Relaxed point defects in Si18C20Al5N4P (Pm)

Each is one defect in a periodic cell, named by the atoms that it adds and removes. Nearby atoms may have rearranged, and its site needn't be the most stable one. Unless it was free, the lattice is the bulk crystal's, which may come from another functional.

One interstitial N atom (Al20C80N17P4Si72, charge -1), loosely relaxed in r2SCAN:
193
Lattice="10.6781 -6.1667 0.0023 10.6781 6.1667 0.0023 -0.0074 0 15.1273" pbc="T T T"
Si 8.014 -4.608 0.01
Si 13.352 -4.607 0.002
Si 8.014 -1.545 0.012
Si 13.351 -1.544 0.007
Si 5.328 0.006 0.007
Si 10.668 0.009 0.003
Si 16.006 0.007 0.007
Si 8.014 1.56 0.006
C 13.381 1.605 1.847
C 8.035 -4.554 1.874
C 13.376 -4.551 1.862
C 5.359 -3.077 1.897
C 10.698 -3.079 1.896
C 8.036 -1.602 1.877
C 13.373 -1.601 1.871
C 5.251 0.003 1.872
C 10.591 0.006 1.868
C 15.931 0.005 1.87
C 21.264 0.004 1.852
C 8.034 1.612 1.87
C 5.356 3.086 1.893
C 10.697 3.085 1.866
C 8.028 4.563 1.85
C 13.372 4.562 1.859
Si 12.473 3.074 2.443
Si 9.765 4.623 2.435
Si 9.772 -4.624 2.462
Si 7.133 -3.078 2.476
Si 12.473 -3.079 2.472
Si 4.425 -1.54 2.469
Si 9.774 -1.539 2.465
Si 15.11 -1.539 2.463
Al 1.771 0.009 2.466
Al 7.113 0.006 2.49
Al 12.456 0.009 2.484
Al 17.795 0.001 2.488
Si 4.429 1.545 2.467
Si 15.109 1.549 2.466
Si 9.773 1.554 2.457
Si 7.131 3.09 2.466
N 12.438 3.053 4.226
N 9.771 4.615 4.219
N 9.779 -4.623 4.278
N 7.103 -3.078 4.303
N 12.441 -3.076 4.297
N 4.434 -1.54 4.285
N 9.783 -1.539 4.281
N 15.117 -1.541 4.279
N 1.773 0.029 4.35
N 4.437 1.54 4.282
N 9.778 1.552 4.273
N 15.118 1.553 4.278
N 7.095 3.088 4.288
N 7.12 0.004 4.398
N 12.46 0.006 4.393
N 17.802 -0.001 4.393
Al 11.561 1.546 4.946
Al 8.886 3.099 4.944
Al 11.581 4.63 4.931
Al 11.556 -4.645 4.955
Al 8.89 -3.085 4.954
Al 14.225 -3.085 4.951
Al 6.215 -1.524 4.969
Al 11.564 -1.52 4.958
Al 16.896 -1.523 4.959
Al 3.527 -0.016 4.986
Al 8.899 0.011 4.958
Al 14.236 0.011 4.957
Al 19.59 -0.018 4.969
Al 6.218 1.532 4.962
Al 16.898 1.528 4.964
Al 14.194 3.103 4.982
N 12.412 4.443 6.58
C 14.204 -3.089 6.947
C 8.763 3.066 6.938
C 11.054 4.716 6.876
C 11.54 -4.668 6.982
C 8.883 -3.077 6.951
C 6.255 -1.479 6.996
C 11.546 -1.473 6.982
C 16.851 -1.489 6.985
C 3.753 0.035 7.007
C 8.985 0.019 6.983
C 14.308 0.01 6.982
C 19.555 0.047 6.997
C 6.221 1.506 6.989
C 11.53 1.549 6.974
C 16.918 1.479 6.991
C 14.422 3.006 6.965
Si 8.001 -4.612 7.596
Si 5.419 -3.113 7.605
Si 10.655 -3.071 7.584
Si 15.976 -3.083 7.587
Si 3.006 -1.583 7.589
Si 8.053 -1.526 7.585
Si 13.361 -1.534 7.577
Si 18.658 -1.527 7.582
P 5.408 0.031 7.585
P 10.691 0.032 7.563
P 16.019 0.012 7.572
P 21.241 0.06 7.569
Si 2.689 1.519 7.587
Si 7.996 1.544 7.586
Si 13.384 1.583 7.577
Si 10.509 3.1 7.564
C 10.656 -6.127 9.418
C 2.696 -1.536 9.445
C 5.364 0.01 9.429
C 10.684 0.018 9.411
C 16.017 0.014 9.42
C 8.01 -4.604 9.486
C 13.347 -4.621 9.478
C 5.364 -3.073 9.493
C 10.676 -3.066 9.474
C 16.009 -3.078 9.479
C 8.027 -1.529 9.478
C 13.351 -1.533 9.471
C 18.679 -1.529 9.477
C 8.01 1.551 9.479
C 13.351 1.56 9.472
C 10.66 3.092 9.458
Si 11.572 4.636 10.031
Si 11.567 -4.602 10.091
Si 8.905 -3.07 10.11
Si 14.234 -3.077 10.103
Si 6.256 -1.539 10.101
Si 11.575 -1.535 10.085
Si 16.907 -1.54 10.092
Si 3.56 0.01 10.089
Si 8.894 0.015 10.095
Si 14.224 0.014 10.09
Si 19.559 0.016 10.103
Si 6.241 1.561 10.099
Si 11.572 1.571 10.078
Si 16.922 1.561 10.106
Si 8.895 3.098 10.1
Si 14.254 3.09 10.102
C 11.57 4.644 11.931
C 11.563 -4.618 11.968
C 8.897 -3.072 11.983
C 14.232 -3.075 11.979
C 6.232 -1.524 11.975
C 11.563 -1.523 11.964
C 16.898 -1.525 11.97
C 3.569 0.007 11.967
C 8.906 0.011 11.975
C 14.241 0.012 11.971
C 19.576 0.011 11.979
C 6.226 1.546 11.973
C 11.564 1.548 11.959
C 16.905 1.542 11.978
C 8.893 3.094 11.974
C 14.241 3.094 11.975
Si 9.787 -4.613 12.609
Si 7.117 -3.075 12.608
Si 12.451 -3.072 12.601
Si 4.453 -1.534 12.607
Si 9.788 -1.533 12.611
Si 15.122 -1.533 12.609
Si 1.78 0.009 12.599
Si 7.122 0.011 12.62
Si 12.456 0.012 12.609
Si 17.796 0.008 12.621
Si 4.448 1.551 12.608
Si 9.788 1.555 12.604
Si 15.129 1.553 12.609
Si 7.113 3.094 12.601
Si 12.455 3.098 12.585
Si 9.792 4.634 12.592
C 9.782 -4.613 14.48
C 7.109 -3.076 14.48
C 12.446 -3.074 14.473
C 4.447 -1.537 14.478
C 9.784 -1.536 14.484
C 15.121 -1.537 14.483
C 1.775 0.007 14.485
C 7.115 0.008 14.503
C 12.451 0.007 14.493
C 17.791 0.008 14.501
C 4.445 1.55 14.479
C 9.783 1.551 14.474
C 15.126 1.552 14.478
C 7.106 3.089 14.47
C 12.449 3.092 14.458
C 9.785 4.63 14.464
Si 10.66 -6.16 15.12
Si 5.336 -3.076 15.122
Si 10.675 -3.077 15.121
Si 16.013 -3.077 15.121
Si 2.668 -1.544 15.125
Si 13.348 1.557 15.121
Si 10.676 3.09 15.104
Si 8.004 4.621 15.123

One interstitial N atom (Al20C80N17P4Si72, charge -3), loosely relaxed in r2SCAN:
193
Lattice="10.6781 -6.1667 0.0023 10.6781 6.1667 0.0023 -0.0074 0 15.1273" pbc="T T T"
Si 10.682 -3.092 0.002
Si 8.009 -1.557 0.019
Si 10.665 -0.01 0.01
Si 13.349 1.542 0.013
Si 18.686 1.541 0.021
Si 13.35 4.607 0.013
Si 10.666 6.159 0.009
C 13.365 -4.567 1.839
C 13.365 -1.616 1.838
C 5.262 -0.022 1.832
C 15.94 0.005 1.835
C 8.05 1.583 1.822
C 8.052 4.567 1.823
C 8.036 -4.574 1.883
C 5.363 -3.092 1.895
C 10.704 -3.092 1.903
C 8.036 -1.609 1.883
C 10.599 -0.01 1.87
C 21.278 -0.006 1.872
C 13.377 1.599 1.877
C 5.364 3.075 1.87
C 10.701 3.075 1.894
C 13.378 4.551 1.877
Si 15.103 -1.531 2.436
Si 4.425 1.513 2.436
Si 7.171 3.075 2.422
Si 9.778 -4.632 2.474
Si 7.138 -3.091 2.483
Si 12.494 -3.092 2.489
Si 9.778 -1.552 2.474
Si 4.443 -1.548 2.464
Al 1.785 0.001 2.495
Al 7.109 0.012 2.504
Al 12.462 -0.018 2.497
Al 17.787 -0.029 2.506
Si 9.77 1.531 2.46
Si 15.12 1.531 2.466
Si 12.475 3.075 2.479
Si 9.771 4.619 2.46
N 7.272 3.076 4.137
N 15.061 -1.432 4.165
N 4.381 1.413 4.163
N 9.791 -4.633 4.287
N 7.108 -3.093 4.304
N 12.484 -3.092 4.3
N 4.45 -1.572 4.275
N 9.792 -1.55 4.288
N 9.805 1.525 4.273
N 15.128 1.552 4.278
N 12.447 3.075 4.303
N 9.806 4.626 4.273
N 1.776 -0.017 4.399
N 7.111 0.022 4.403
N 12.454 0.001 4.401
N 17.79 -0.04 4.405
Al 8.907 3.075 4.93
Al 11.593 -4.633 4.967
Al 8.895 -3.092 4.956
Al 14.414 -3.091 5.019
Al 11.594 -1.551 4.968
Al 16.856 -1.647 5.005
Al 6.224 -1.514 4.971
Al 3.561 -0.02 4.955
Al 8.883 0.003 4.962
Al 14.239 0.001 4.957
Al 19.563 -0.02 4.966
Al 11.561 1.515 4.965
Al 16.902 1.495 4.974
Al 6.179 1.629 5.005
Al 14.237 3.074 4.957
Al 11.561 4.635 4.965
N 5.411 3.073 5.727
C 8.837 3.076 6.948
C 11.516 -4.694 6.994
C 8.869 -3.092 6.953
C 6.185 -1.55 6.994
C 11.518 -1.484 6.995
C 3.631 -0.017 6.998
C 8.973 -0.015 6.989
C 14.305 0 6.999
C 19.654 -0.001 6.993
C 11.523 1.488 6.99
C 16.862 1.526 6.998
C 14.191 3.076 6.953
C 11.52 4.66 6.989
C 14.028 -3.092 7.063
C 16.941 -1.32 7.13
C 6.266 1.301 7.127
Si 15.964 -3.09 7.41
Si 10.642 -3.089 7.589
Si 8.001 -1.551 7.582
Si 13.323 -1.546 7.614
Si 18.676 -1.516 7.608
P 5.362 -0.052 7.61
P 10.661 -0.011 7.57
P 16.034 0.032 7.615
Si 2.644 1.529 7.612
Si 7.999 1.5 7.606
Si 13.345 1.528 7.584
Si 18.679 1.533 7.585
Si 10.607 3.073 7.583
Si 15.969 3.072 7.586
Si 13.344 4.623 7.583
P 10.666 6.162 7.568
C 15.993 -3.092 9.432
C 10.664 -0.008 9.42
C 10.661 6.158 9.419
C 10.66 -3.092 9.483
C 7.992 -1.551 9.481
C 13.326 -1.528 9.507
C 5.305 -0.04 9.455
C 15.983 0.022 9.46
C 2.648 1.511 9.504
C 8.014 1.536 9.501
C 13.326 1.54 9.481
C 18.671 1.534 9.483
C 10.653 3.075 9.477
C 15.99 3.073 9.485
C 8.012 4.613 9.5
C 13.326 4.609 9.48
Si 11.561 -4.63 10.095
Si 8.884 -3.091 10.106
Si 14.236 -3.091 10.074
Si 6.211 -1.565 10.1
Si 11.561 -1.554 10.098
Si 16.885 -1.57 10.058
Si 3.527 -0.021 10.11
Si 8.874 -0.005 10.097
Si 14.205 0.003 10.113
Si 19.55 -0.013 10.101
Si 11.556 1.546 10.085
Si 16.891 1.546 10.103
Si 6.207 1.552 10.052
Si 8.885 3.076 10.116
Si 14.217 3.075 10.104
Si 11.554 4.606 10.083
C 11.545 -4.643 11.974
C 8.883 -3.092 11.986
C 14.221 -3.092 11.968
C 6.214 -1.551 11.976
C 11.546 -1.542 11.976
C 16.89 -1.542 11.956
C 3.547 -0.015 11.986
C 8.893 -0.012 11.977
C 14.225 -0.002 11.989
C 19.571 -0.005 11.981
C 6.211 1.524 11.95
C 11.551 1.528 11.966
C 16.891 1.535 11.98
C 8.886 3.075 11.988
C 14.219 3.074 11.98
C 11.551 4.622 11.964
Si 9.774 -4.633 12.617
Si 7.104 -3.092 12.614
Si 12.444 -3.093 12.592
Si 4.435 -1.554 12.61
Si 9.774 -1.551 12.616
Si 15.116 -1.554 12.599
Si 1.766 -0.011 12.616
Si 7.104 -0.007 12.604
Si 12.444 -0.006 12.619
Si 17.782 -0.009 12.607
Si 4.438 1.537 12.597
Si 9.777 1.535 12.607
Si 15.113 1.537 12.614
Si 7.096 3.073 12.588
Si 12.441 3.075 12.602
Si 9.778 4.615 12.607
C 9.777 -4.63 14.489
C 7.105 -3.091 14.485
C 12.437 -3.092 14.458
C 4.439 -1.559 14.478
C 9.778 -1.554 14.489
C 15.117 -1.552 14.469
C 1.768 -0.012 14.495
C 7.111 -0.014 14.48
C 12.445 -0.006 14.498
C 17.789 -0.004 14.484
C 4.438 1.533 14.467
C 9.786 1.533 14.474
C 15.116 1.541 14.482
C 7.105 3.075 14.457
C 12.442 3.075 14.477
C 9.786 4.616 14.474
Si 13.336 -4.619 15.123
Si 13.337 -1.565 15.123
Si 5.322 -0.012 15.116
Si 16 -0.005 15.118
Si 8.005 1.535 15.112
Si 5.333 3.074 15.113
Si 10.67 3.074 15.12
Si 16.011 3.075 15.128
Si 8.006 4.613 15.113

One interstitial N atom (Al20C80N17P4Si72, charge -2, atomic moments summing to 0.6 μB), loosely relaxed in r2SCAN:
193
Lattice="10.6781 -6.1667 0.0023 10.6781 6.1667 0.0023 -0.0074 0 15.1273" pbc="T T T"
Si 10.685 -3.094 0.003
Si 8.012 -1.564 0.012
Si 13.351 -1.566 0.011
Si 10.668 -0.013 0.009
Si 16.006 -0.013 0.007
Si 13.35 1.54 0.015
Si 18.687 1.537 0.021
Si 13.35 4.604 0.008
Si 10.667 6.158 0.005
C 13.367 -4.577 1.834
C 5.266 -0.036 1.826
C 8.058 1.574 1.821
C 8.056 4.559 1.823
C 8.037 -4.586 1.886
C 10.712 -3.1 1.906
C 8.045 -1.627 1.876
C 13.383 -1.627 1.866
C 10.606 -0.02 1.871
C 15.939 -0.017 1.862
C 21.279 -0.012 1.868
C 13.38 1.591 1.879
C 5.372 3.058 1.871
C 10.705 3.069 1.891
C 16.044 3.062 1.899
C 13.38 4.544 1.873
Si 4.425 1.499 2.412
Si 7.179 3.067 2.404
Si 9.78 -4.639 2.471
Si 7.141 -3.105 2.481
Si 12.5 -3.105 2.495
Si 4.444 -1.562 2.456
Si 9.785 -1.562 2.471
Si 15.123 -1.566 2.472
Al 1.784 -0.009 2.486
Al 7.121 -0.012 2.471
Al 12.469 -0.025 2.499
Al 17.792 -0.042 2.516
Si 9.78 1.522 2.454
Si 15.122 1.518 2.47
Si 12.479 3.068 2.475
Si 9.777 4.613 2.454
N 4.399 1.403 4.147
N 7.262 3.056 4.132
N 15.117 -1.53 4.244
N 9.793 -4.641 4.286
N 7.11 -3.108 4.304
N 12.497 -3.113 4.312
N 4.453 -1.583 4.271
N 9.802 -1.562 4.286
N 9.812 1.514 4.269
N 15.131 1.523 4.284
N 12.45 3.066 4.301
N 9.807 4.617 4.268
N 17.795 -0.069 4.42
N 1.778 -0.025 4.392
N 7.128 -0.009 4.379
N 12.476 -0.019 4.405
Al 3.56 -0.035 4.938
Al 6.21 1.575 4.866
Al 8.917 3.066 4.917
Al 11.588 -4.646 4.966
Al 14.407 -3.161 5.049
Al 8.898 -3.099 4.953
Al 16.9 -1.699 5.046
Al 11.602 -1.564 4.97
Al 6.226 -1.534 4.961
Al 8.9 -0.011 4.956
Al 14.259 -0.036 4.97
Al 19.57 -0.025 4.964
Al 11.574 1.503 4.961
Al 16.908 1.476 4.973
Al 14.239 3.058 4.952
Al 11.564 4.627 4.961
N 5.483 2.907 5.826
C 8.86 -3.078 6.949
C 8.829 3.098 6.935
C 14.188 3.09 6.948
C 11.512 -4.683 6.994
C 6.177 -1.517 6.987
C 11.504 -1.473 6.997
C 3.615 0.011 6.98
C 8.96 0.004 6.983
C 14.296 0.018 7.006
C 19.639 0.01 6.992
C 11.513 1.502 6.985
C 16.857 1.54 6.998
C 11.517 4.676 6.986
C 14.033 -3.049 7.063
C 16.9 -1.322 7.119
C 6.24 1.367 7.095
Si 15.922 -3.007 7.5
Si 7.997 -4.616 7.586
Si 13.316 -4.611 7.614
Si 10.63 -3.079 7.591
Si 2.66 -1.531 7.576
Si 7.996 -1.537 7.58
Si 13.301 -1.513 7.625
Si 18.664 -1.504 7.609
P 5.329 -0.025 7.587
P 10.652 0.004 7.569
P 21.332 0.006 7.574
P 16.014 0.061 7.621
Si 8 1.534 7.588
Si 13.335 1.547 7.584
Si 10.605 3.091 7.58
Si 15.963 3.093 7.586
C 5.307 -0.015 9.434
C 10.654 0.005 9.418
C 21.335 0.002 9.423
C 10.655 -3.081 9.485
C 15.985 -3.071 9.456
C 7.987 -1.539 9.476
C 13.318 -1.515 9.512
C 18.678 -1.541 9.5
C 15.981 0.036 9.46
C 2.645 1.53 9.5
C 7.999 1.548 9.484
C 18.665 1.546 9.485
C 13.321 1.553 9.479
C 10.646 3.086 9.473
C 15.987 3.089 9.481
C 13.325 4.625 9.473
Si 11.555 -4.618 10.099
Si 8.879 -3.08 10.106
Si 14.222 -3.076 10.092
Si 6.209 -1.55 10.094
Si 11.551 -1.542 10.101
Si 16.882 -1.548 10.078
Si 3.525 -0.005 10.102
Si 8.866 0.005 10.095
Si 14.2 0.017 10.117
Si 19.546 0 10.102
Si 6.204 1.564 10.061
Si 11.55 1.556 10.085
Si 16.887 1.562 10.107
Si 8.878 3.085 10.111
Si 14.214 3.087 10.103
Si 11.552 4.616 10.083
C 11.544 -4.636 11.976
C 8.88 -3.085 11.984
C 14.217 -3.084 11.976
C 6.21 -1.543 11.971
C 11.543 -1.534 11.977
C 16.887 -1.534 11.966
C 3.548 -0.009 11.978
C 8.89 -0.005 11.973
C 14.224 0.005 11.99
C 19.568 0 11.981
C 6.209 1.531 11.953
C 11.549 1.532 11.964
C 16.889 1.54 11.981
C 8.884 3.079 11.983
C 14.218 3.079 11.978
C 11.55 4.626 11.962
Si 9.772 -4.626 12.617
Si 7.102 -3.086 12.611
Si 12.44 -3.084 12.599
Si 4.433 -1.551 12.607
Si 9.772 -1.546 12.615
Si 15.112 -1.546 12.608
Si 1.766 -0.007 12.612
Si 7.104 -0.004 12.602
Si 12.444 -0.002 12.623
Si 17.781 -0.002 12.614
Si 4.435 1.54 12.598
Si 9.777 1.539 12.605
Si 15.112 1.542 12.618
Si 7.098 3.08 12.59
Si 12.44 3.078 12.601
Si 9.777 4.619 12.605
C 9.778 -4.63 14.489
C 7.105 -3.094 14.483
C 12.44 -3.09 14.466
C 4.439 -1.563 14.474
C 9.779 -1.555 14.488
C 15.119 -1.554 14.477
C 1.768 -0.014 14.491
C 7.113 -0.016 14.479
C 12.449 -0.009 14.505
C 17.787 -0.005 14.491
C 4.44 1.531 14.467
C 9.788 1.531 14.472
C 15.118 1.536 14.488
C 7.107 3.073 14.459
C 12.444 3.072 14.475
C 9.787 4.615 14.471
Si 13.336 -4.623 15.118
Si 5.323 -0.019 15.108
Si 8.01 1.532 15.107
Si 5.334 3.071 15.111
Si 10.673 3.072 15.116
Si 16.013 3.07 15.128
Si 8.009 4.613 15.111

One interstitial C atom (Al20C81N16P4Si72, charge +2), loosely relaxed in r2SCAN:
193
Lattice="10.6781 -6.1667 0.0023 10.6781 6.1667 0.0023 -0.0074 0 15.1273" pbc="T T T"
Si 8.016 -4.618 0
Si 8.013 -1.557 0.001
Si 10.669 0 0.006
Si 8.013 1.555 0.001
Si 8.015 4.617 0.001
C 2.802 -1.468 1.802
C 5.06 0 1.806
C 2.801 1.468 1.804
C 8.039 -4.566 1.87
C 10.711 -3.108 1.898
C 16.072 -3.047 1.89
C 13.386 -1.676 1.878
C 8.017 -1.599 1.878
C 10.6 0 1.873
C 15.919 0 1.869
C 21.25 -0.001 1.862
C 8.017 1.598 1.877
C 13.386 1.675 1.878
C 16.072 3.047 1.889
C 10.71 3.107 1.898
C 8.039 4.566 1.87
C 3.48 0 2.1
Si 9.757 -4.622 2.471
Si 7.161 -3.099 2.483
Si 12.466 -3.13 2.515
Si 9.78 -1.54 2.47
Si 15.121 -1.532 2.477
Al 7.106 -0.001 2.518
Al 12.462 -0.001 2.482
Al 17.789 0 2.492
Si 9.78 1.538 2.47
Si 15.121 1.532 2.477
Si 7.161 3.099 2.483
Si 12.465 3.127 2.515
Si 9.757 4.621 2.471
Si 4.527 -1.675 2.556
Al 1.61 -0.002 2.643
Si 4.529 1.673 2.556
N 9.784 -4.624 4.282
N 7.115 -3.088 4.301
N 12.452 -3.109 4.316
N 4.477 -1.588 4.306
N 9.788 -1.546 4.28
N 15.129 -1.541 4.283
N 9.788 1.545 4.279
N 15.129 1.541 4.283
N 4.476 1.587 4.307
N 7.115 3.087 4.301
N 12.452 3.107 4.315
N 9.785 4.623 4.282
N 7.107 -0.001 4.4
N 12.475 0 4.387
N 17.802 -0.001 4.395
N 1.737 -0.001 4.464
Al 3.563 -0.001 4.884
Al 11.533 -4.627 5.026
Al 8.896 -3.085 4.964
Al 14.235 -3.058 4.993
Al 6.251 -1.545 5.006
Al 11.565 -1.522 4.967
Al 16.909 -1.524 4.975
Al 8.904 -0.001 4.966
Al 14.245 -0.001 4.974
Al 19.572 -0.001 4.972
Al 6.25 1.543 5.005
Al 11.564 1.521 4.968
Al 16.909 1.522 4.975
Al 8.896 3.083 4.964
Al 14.235 3.057 4.992
Al 11.534 4.626 5.026
C 8.87 -3.083 6.95
C 3.633 -0.001 6.948
C 8.869 3.082 6.949
C 11.533 -4.671 7.012
C 14.207 -3.08 6.96
C 6.202 -1.496 6.999
C 11.537 -1.496 6.984
C 16.876 -1.495 6.99
C 8.971 -0.001 6.982
C 14.31 -0.002 6.987
C 19.648 -0.001 6.988
C 6.203 1.494 6.998
C 11.538 1.494 6.984
C 16.878 1.493 6.989
C 14.207 3.078 6.96
C 11.532 4.67 7.011
Si 8.016 -4.626 7.591
Si 10.636 -3.081 7.603
Si 15.979 -3.082 7.6
Si 2.679 -1.538 7.582
Si 8.019 -1.541 7.594
Si 13.352 -1.538 7.595
P 5.334 -0.001 7.572
P 10.679 -0.001 7.576
P 16.017 0 7.581
P 21.348 -0.001 7.593
Si 2.68 1.536 7.583
Si 8.02 1.539 7.594
Si 13.353 1.535 7.595
Si 10.636 3.078 7.602
Si 15.979 3.078 7.6
Si 8.015 4.624 7.591
C 5.332 -0.002 9.412
C 10.672 -0.001 9.417
C 16.013 -0.001 9.42
C 21.347 -0.001 9.426
C 8.004 -4.625 9.478
C 10.664 -3.081 9.484
C 16.006 -3.084 9.481
C 2.666 -1.543 9.469
C 8.007 -1.543 9.478
C 13.34 -1.542 9.479
C 2.666 1.54 9.471
C 8.008 1.54 9.478
C 13.341 1.539 9.479
C 10.665 3.078 9.483
C 16.006 3.081 9.48
C 8.003 4.622 9.477
Si 11.567 -4.616 10.086
Si 8.892 -3.084 10.11
Si 14.231 -3.082 10.1
Si 6.231 -1.553 10.084
Si 16.907 -1.552 10.094
Si 11.566 -1.549 10.094
Si 3.542 -0.001 10.085
Si 8.883 -0.002 10.098
Si 14.22 -0.001 10.098
Si 19.556 -0.001 10.101
Si 6.232 1.55 10.083
Si 11.567 1.547 10.093
Si 16.907 1.549 10.094
Si 8.892 3.082 10.108
Si 14.231 3.081 10.099
Si 11.567 4.614 10.085
C 11.559 -4.63 11.963
C 8.892 -3.084 11.983
C 14.227 -3.081 11.974
C 6.225 -1.535 11.962
C 11.558 -1.53 11.973
C 16.899 -1.536 11.972
C 3.561 -0.001 11.965
C 8.904 -0.001 11.98
C 14.238 -0.001 11.977
C 19.576 -0.001 11.979
C 6.226 1.533 11.961
C 11.558 1.529 11.972
C 16.898 1.533 11.972
C 8.892 3.082 11.982
C 14.227 3.08 11.974
C 11.558 4.628 11.962
Si 9.782 -4.625 12.603
Si 7.113 -3.086 12.594
Si 12.446 -3.079 12.585
Si 4.449 -1.55 12.575
Si 9.783 -1.545 12.611
Si 15.123 -1.543 12.602
Si 1.772 -0.001 12.585
Si 7.12 -0.001 12.601
Si 12.458 0 12.621
Si 17.793 -0.001 12.615
Si 4.45 1.549 12.575
Si 9.784 1.544 12.612
Si 15.122 1.541 12.602
Si 7.114 3.084 12.594
Si 12.446 3.078 12.585
Si 9.783 4.623 12.603
C 9.786 -4.626 14.482
C 7.112 -3.086 14.473
C 12.445 -3.083 14.465
C 4.454 -1.554 14.455
C 9.785 -1.547 14.493
C 15.123 -1.547 14.482
C 1.775 0 14.48
C 7.117 -0.001 14.503
C 12.46 -0.001 14.521
C 17.79 -0.001 14.505
C 9.785 1.546 14.493
C 15.123 1.545 14.482
C 4.454 1.554 14.454
C 7.112 3.084 14.473
C 12.446 3.081 14.465
C 9.785 4.624 14.482
Si 13.354 -4.611 15.047
Si 5.318 0 15.043
Si 13.354 4.611 15.045
Si 5.347 -3.093 15.097
Si 10.677 -3.09 15.112
Si 13.35 -1.565 15.126
Si 15.997 -0.001 15.126
Si 21.338 -0.001 15.115
Si 13.35 1.564 15.126
Si 5.347 3.092 15.098
Si 10.677 3.09 15.111
